Relaxed structures from a DFT study of a vacancy of P next to interstitial H in InP (F-43m)

They can include metastable forms and reference structures, such as a clean host or a free molecule. Learned potentials proposed many of the starting structures, and made any amorphous part.

A periodic cell (HIn128P127), relaxed in r2SCAN:
256
Lattice="-11.8135 11.8135 11.8135 11.8135 -11.8135 11.8135 11.8135 11.8135 -11.8135" pbc="T T T"
In 11.808 8.868 -8.855
P 7.395 7.43 -7.355
P 13.256 7.372 -7.368
P 10.361 10.399 -7.408
In 11.759 5.911 -5.878
In 17.714 5.909 -5.895
In 8.895 8.93 -5.942
In 14.745 8.86 -5.904
In 5.911 11.836 -5.901
In 6.287 5.975 -5.526
P 13.263 4.431 -4.429
P 19.196 4.428 -4.43
P 4.458 7.43 -4.417
P 10.308 7.43 -4.442
P 16.233 7.391 -4.428
P 7.383 10.359 -4.43
In 8.478 5.975 -3.334
In 3.006 5.911 -2.981
In 14.748 5.91 -2.963
In 11.792 8.879 -2.959
In 8.854 11.836 -2.958
In 11.754 2.995 -2.941
In 5.871 8.93 -2.918
In 5.895 14.778 -2.943
P 10.116 4.521 -1.697
P 4.572 4.386 -1.619
P 13.252 1.493 -1.493
P 16.228 4.427 -1.493
P 1.51 7.372 -1.492
P 7.371 7.43 -1.504
P 13.26 7.385 -1.496
P 4.405 10.399 -1.451
P 10.335 10.366 -1.478
P 7.386 13.312 -1.468
P 4.405 16.238 -1.452
In 3.036 2.954 -0.083
In 8.872 2.995 -0.059
In 5.934 5.911 -0.053
In 11.681 5.898 -0.132
In 0.009 0.003 -0.004
In 17.714 0.008 -0.002
In 14.738 2.961 -0.015
In 0.024 5.902 -0.021
In 17.712 5.897 -0.02
In 2.958 8.868 -0.004
In 8.854 8.879 -0.02
In 14.745 8.852 -0.01
In -0.005 11.817 0.01
In 5.904 11.85 0.018
In 2.914 14.776 0.039
In -0.022 17.715 0.025
In 5.897 17.708 0.016
In 2.945 20.654 0.008
P 10.32 1.493 1.44
P 1.536 4.419 1.417
P 13.205 4.45 1.393
P 4.445 7.372 1.443
P 10.316 7.385 1.448
P 13.293 -1.474 1.48
P 19.196 -1.459 1.482
P 4.444 1.473 1.46
P 16.227 1.492 1.462
P 7.384 4.431 1.451
P 19.195 4.429 1.461
P 16.224 7.364 1.452
P 1.474 10.334 1.479
P 7.384 10.355 1.472
P -1.491 13.286 1.494
P 4.417 13.31 1.498
P 1.416 16.233 1.537
P -1.493 19.186 1.511
P 4.416 19.181 1.493
In 2.957 0.003 2.944
In 8.863 0.005 2.935
In 20.675 0.036 2.936
In 0.038 2.963 2.915
In 5.92 2.953 2.937
In 11.798 2.961 2.925
In 17.708 2.962 2.94
In 2.974 5.902 2.929
In 8.849 5.91 2.935
In 14.712 5.892 2.899
In 0.007 8.84 2.946
In 5.909 8.86 2.932
In 11.802 8.852 2.933
In 5.9 -2.969 2.967
In 11.834 -2.962 2.964
In 17.725 -2.935 2.974
In 14.764 0.015 2.951
In 2.943 11.817 2.958
In 8.865 11.822 2.956
In -0.084 14.767 3.037
In 5.901 14.776 2.974
In -2.982 17.724 3.007
In 2.928 17.715 2.975
P 7.385 -4.436 4.442
P 4.42 -1.482 4.429
P 10.342 -1.472 4.42
P 16.245 -1.447 4.432
P 1.498 1.496 4.418
P 7.382 1.469 4.421
P 13.274 1.492 4.414
P 19.193 1.499 4.422
P -1.453 4.425 4.406
P 4.447 4.433 4.417
P 10.32 4.427 4.415
P 16.211 4.438 4.398
P 1.492 7.368 4.417
P 7.385 7.391 4.42
P 13.265 7.364 4.411
P -1.476 10.305 4.429
P 4.429 10.332 4.421
P 10.347 10.341 4.424
P 1.459 13.286 4.444
P 7.383 13.291 4.437
P 4.416 16.246 4.448
P 13.319 -4.429 4.45
P -1.62 16.2 4.573
In 11.831 -5.903 5.917
In 8.865 -2.947 5.904
In 14.787 -2.935 5.913
In 0.017 0.036 5.905
In 5.904 -0.005 5.903
In 11.811 0.008 5.902
In 8.854 2.95 5.901
In -2.943 2.964 5.896
In 2.973 2.963 5.902
In 14.753 2.962 5.896
In 0.015 5.894 5.898
In 5.917 5.909 5.901
In 11.793 5.897 5.899
In 17.705 5.89 5.893
In -2.952 8.824 5.905
In 2.966 8.844 5.9
In 14.747 8.821 5.898
In 8.862 8.867 5.901
In 0.016 11.767 5.901
In 5.903 11.809 5.905
In 2.936 14.766 5.921
In -3.042 14.544 5.995
P 13.316 -7.382 7.383
P 10.346 -4.422 7.382
P 1.472 -1.459 7.384
P 7.383 -1.477 7.384
P 13.294 -1.459 7.383
P -1.469 1.499 7.387
P 4.436 1.478 7.384
P 10.33 1.478 7.383
P 16.235 1.499 7.381
P -4.431 4.431 7.384
P 1.492 4.429 7.385
P 7.383 4.428 7.384
P 13.273 4.429 7.382
P -1.466 7.359 7.384
P 4.441 7.378 7.386
P 10.325 7.378 7.381
P 16.232 7.36 7.383
P -4.431 10.296 7.384
P 1.486 10.307 7.391
P 7.383 10.337 7.384
P 13.28 10.307 7.377
P -1.448 13.21 7.427
P 4.421 13.283 7.383
H -4.431 14.874 7.384
In 8.866 -5.904 8.849
In -5.82 14.544 8.773
In 11.834 -2.953 8.858
In 5.9 -2.947 8.863
In 2.955 0.008 8.866
In 8.862 -0.005 8.864
In 14.749 0.036 8.862
In 0.013 2.963 8.871
In 5.912 2.95 8.866
In 11.793 2.963 8.865
In -2.94 5.89 8.874
In 2.973 5.897 8.868
In 8.849 5.909 8.866
In 14.75 5.894 8.869
In -5.909 8.824 8.862
In 0.018 8.82 8.869
In 11.8 8.844 8.867
In 5.904 8.867 8.866
In -2.931 11.727 8.883
In 2.935 11.818 8.864
In 8.863 11.809 8.863
In 5.9 14.763 8.855
P 10.349 -7.381 10.319
P 7.38 -4.436 10.326
P 4.424 -1.472 10.348
P 10.346 -1.482 10.338
P 7.384 1.469 10.346
P 13.268 1.496 10.35
P -4.43 7.359 10.348
P 7.381 7.391 10.347
P -7.385 10.304 10.338
P 4.419 10.341 10.343
P 10.337 10.332 10.346
P -10.32 13.286 10.323
P 7.383 13.291 10.33
P 1.491 1.492 10.353
P -1.445 4.438 10.369
P 4.446 4.427 10.352
P 10.318 4.433 10.35
P 1.501 7.364 10.356
P 13.273 7.368 10.35
P -1.453 10.281 10.361
P -4.388 13.21 10.367
In 8.865 -8.851 11.793
In 8.866 -2.969 11.801
In 0.002 0.015 11.816
In 5.903 0.005 11.832
In -2.943 2.963 11.827
In 2.968 2.961 11.842
In 8.845 2.952 11.83
In 5.916 5.91 11.832
In -2.945 8.82 11.832
In 2.963 8.852 11.835
In 8.857 8.86 11.835
In -5.914 11.767 11.83
In -0.001 11.81 11.813
In 0.053 5.892 11.868
P 10.349 -10.317 13.269
P 10.349 -4.445 13.274
P 1.473 -1.474 13.287
P 7.376 -1.507 13.281
P -1.461 1.492 13.305
P 4.445 1.493 13.327
P -4.429 4.429 13.307
P 7.382 4.431 13.317
P -1.458 7.364 13.315
P 4.449 7.385 13.32
P -10.335 10.334 13.288
P -4.424 10.307 13.3
P 1.56 4.45 13.374
In 5.897 -2.993 14.748
In 8.868 -5.919 14.751
In 2.953 -0.004 14.768
In 8.865 -0.046 14.751
In 0.028 2.961 14.782
In 5.894 2.995 14.826
In -2.947 5.897 14.787
In 3.085 5.898 14.899
P 7.382 -4.454 16.233
P 4.405 -1.532 16.22
P 7.34 1.397 16.214
P 1.513 1.493 16.26
P -1.462 4.427 16.26
P 4.65 4.521 16.464
In 5.884 -0.086 17.698
In 0.018 0.005 17.717
In -2.948 2.95 17.726
In 3.012 2.995 17.708
P 4.4 1.397 19.154
P -1.468 1.469 19.198
In 2.937 -0.047 20.68
In 0.016 2.953 20.66
